Relaxed surfaces of Fe5Ni4 (C2/m)

Miller indices refer to the conventional cell with roughly a = 4.4 Å, b = 7.6 Å, c = 6.2 Å, beta = 90.0°. A slab's termination, or an adsorbate's site, needn't be the most stable one. Unless it was free, the lattice is the bulk crystal's, which may come from another functional.

A (001) slab (10 Fe and 8 Ni atoms, net moment 32.3 μB), relaxed in RPBE:
18
Lattice="4.4043 0 0 -2.1603 3.838 0 0 0 24.6788" pbc="T T F"
Fe 1.514 2.589 7.019
Ni 1.483 0.02 7.175
Ni -0.71 1.302 7.175
Fe 2.214 1.283 9.198
Fe 0.032 2.558 9.198
Fe 2.232 3.818 9.2
Fe 0.704 1.204 11.332
Ni 2.95 2.506 11.291
Ni 0.737 3.799 11.291
Fe 1.482 2.536 13.347
Ni 3.641 1.234 13.388
Ni -0.711 3.778 13.388
Fe 2.154 1.181 15.481
Fe -0.027 2.456 15.481
Fe 2.198 3.759 15.478
Ni 2.896 2.438 17.504
Ni 0.704 3.72 17.504
Fe 0.673 1.151 17.66

A (001) slab with O added as an adsorbate (30 Fe, 24 Ni and 1 O atoms, net moment 97 μB), relaxed in RPBE with the first 27 atoms held:
55
Lattice="-6.5646 3.838 0 -0.0836 -7.6761 0 0 0 24.6788" pbc="T T F"
Fe -2.974 -5.087 5.769
Fe -5.135 -1.249 5.769
Fe -0.73 -1.249 5.769
Ni -0.794 -6.374 5.925
Ni -5.165 -3.818 5.925
Ni -0.761 -3.818 5.925
Ni -2.954 -2.536 5.925
Ni -2.922 0.02 5.925
Ni -5.114 1.302 5.925
Fe -2.274 -6.393 7.948
Fe -4.455 -5.118 7.948
Fe -4.435 -2.555 7.948
Fe -0.03 -2.555 7.948
Fe -6.616 -1.28 7.948
Fe -2.212 -1.28 7.948
Fe -2.255 -3.858 7.95
Fe -4.416 -0.02 7.95
Fe -0.012 -0.02 7.95
Ni -1.538 -5.17 10.041
Ni -3.751 -3.877 10.041
Ni -3.699 -1.332 10.041
Ni -5.911 -0.039 10.041
Ni -1.507 -0.039 10.041
Ni -5.859 2.506 10.041
Fe -5.944 -2.634 10.082
Fe -1.54 -2.634 10.082
Fe -3.7 1.204 10.082
Ni -0.846 -6.439 12.139
Fe -3.01 -5.14 12.068
Ni -5.196 -3.899 12.139
Ni -3.008 -2.608 12.138
Fe -5.168 -1.305 12.08
Fe -0.76 -1.312 12.067
Ni -2.957 -0.061 12.138
Ni -0.793 -3.896 12.158
Ni -5.17 1.233 12.158
Fe -0.077 -5.211 14.249
Fe -2.297 -3.95 14.226
Fe -4.497 -2.641 14.227
Fe -2.248 -1.377 14.202
Fe -4.473 -0.112 14.249
Fe -0.061 -0.106 14.199
Fe -2.261 1.208 14.203
Fe -4.411 2.448 14.233
Fe -0.099 -2.636 14.27
Ni -0.852 -6.492 16.214
Ni -5.21 -3.911 16.226
Ni -3 -2.63 16.222
Ni -2.948 -0.076 16.214
Fe -3.033 -5.178 16.388
Ni -0.854 -3.912 16.375
Fe -0.814 -1.284 16.405
Ni -5.145 1.244 16.381
Fe -5.163 -1.402 16.471
O -5.905 -0.071 17.505

A (001) slab with O added as an adsorbate (30 Fe, 24 Ni and 1 O atoms, net moment 97 μB), relaxed in RPBE with the first 27 atoms held:
55
Lattice="-6.5646 3.838 0 -0.0836 -7.6761 0 0 0 24.6788" pbc="T T F"
Fe -2.974 -5.087 5.769
Fe -5.135 -1.249 5.769
Fe -0.73 -1.249 5.769
Ni -0.794 -6.374 5.925
Ni -5.165 -3.818 5.925
Ni -0.761 -3.818 5.925
Ni -2.954 -2.536 5.925
Ni -2.922 0.02 5.925
Ni -5.114 1.302 5.925
Fe -2.274 -6.393 7.948
Fe -4.455 -5.118 7.948
Fe -4.435 -2.555 7.948
Fe -0.03 -2.555 7.948
Fe -6.616 -1.28 7.948
Fe -2.212 -1.28 7.948
Fe -2.255 -3.858 7.95
Fe -4.416 -0.02 7.95
Fe -0.012 -0.02 7.95
Ni -1.538 -5.17 10.041
Ni -3.751 -3.877 10.041
Ni -3.699 -1.332 10.041
Ni -5.911 -0.039 10.041
Ni -1.507 -0.039 10.041
Ni -5.859 2.506 10.041
Fe -5.944 -2.634 10.082
Fe -1.54 -2.634 10.082
Fe -3.7 1.204 10.082
Fe -3.008 -5.145 12.063
Ni -0.791 -3.9 12.141
Ni -3.01 -2.602 12.141
Fe -5.171 -1.311 12.072
Fe -0.762 -1.303 12.072
Ni -2.953 -0.059 12.144
Ni -5.168 1.236 12.144
Ni -0.847 -6.442 12.153
Ni -5.198 -3.898 12.153
Fe -0.082 -5.214 14.245
Fe -2.304 -3.941 14.206
Fe -4.503 -2.629 14.245
Fe -0.102 -2.622 14.224
Fe -2.235 -1.375 14.224
Fe -4.464 -0.102 14.203
Fe -0.059 -0.1 14.245
Fe -2.247 1.216 14.229
Fe -4.403 2.476 14.229
Ni -0.833 -3.931 16.226
Ni -3.017 -2.654 16.226
Ni -3.011 -0.1 16.215
Ni -5.175 1.165 16.215
Ni -0.872 -6.447 16.361
Fe -3.042 -5.203 16.378
Ni -5.191 -3.922 16.361
Fe -5.163 -1.298 16.426
Fe -0.831 -1.421 16.482
O -0.054 -0.093 17.497

A (001) slab (30 Fe and 24 Ni atoms, net moment 96.5 μB), relaxed in RPBE with the first 27 atoms held:
54
Lattice="-6.5646 3.838 0 -0.0836 -7.6761 0 0 0 24.6788" pbc="T T F"
Fe -2.974 -5.087 5.769
Fe -5.135 -1.249 5.769
Fe -0.73 -1.249 5.769
Ni -0.794 -6.374 5.925
Ni -5.165 -3.818 5.925
Ni -0.761 -3.818 5.925
Ni -2.954 -2.536 5.925
Ni -2.922 0.02 5.925
Ni -5.114 1.302 5.925
Fe -2.274 -6.393 7.948
Fe -4.455 -5.118 7.948
Fe -4.435 -2.555 7.948
Fe -0.03 -2.555 7.948
Fe -6.616 -1.28 7.948
Fe -2.212 -1.28 7.948
Fe -2.255 -3.858 7.95
Fe -4.416 -0.02 7.95
Fe -0.012 -0.02 7.95
Ni -1.538 -5.17 10.041
Ni -3.751 -3.877 10.041
Ni -3.699 -1.332 10.041
Ni -5.911 -0.039 10.041
Ni -1.507 -0.039 10.041
Ni -5.859 2.506 10.041
Fe -5.944 -2.634 10.082
Fe -1.54 -2.634 10.082
Fe -3.7 1.204 10.082
Ni -0.846 -6.44 12.146
Fe -3.006 -5.142 12.072
Ni -5.197 -3.897 12.145
Ni -0.793 -3.896 12.147
Ni -3.007 -2.602 12.145
Fe -5.167 -1.303 12.073
Fe -0.762 -1.304 12.073
Ni -2.953 -0.059 12.146
Ni -5.167 1.236 12.147
Fe -0.078 -5.211 14.23
Fe -2.307 -3.945 14.227
Fe -4.503 -2.625 14.229
Fe -0.099 -2.625 14.23
Fe -2.24 -1.374 14.228
Fe -4.467 -0.107 14.229
Fe -0.063 -0.108 14.227
Fe -2.259 1.213 14.228
Fe -4.4 2.465 14.229
Ni -0.845 -6.463 16.244
Ni -5.218 -3.904 16.245
Ni -0.816 -3.905 16.249
Ni -3.007 -2.624 16.244
Ni -2.973 -0.068 16.244
Ni -5.164 1.216 16.249
Fe -3.03 -5.181 16.433
Fe -5.191 -1.341 16.434
Fe -0.786 -1.344 16.433
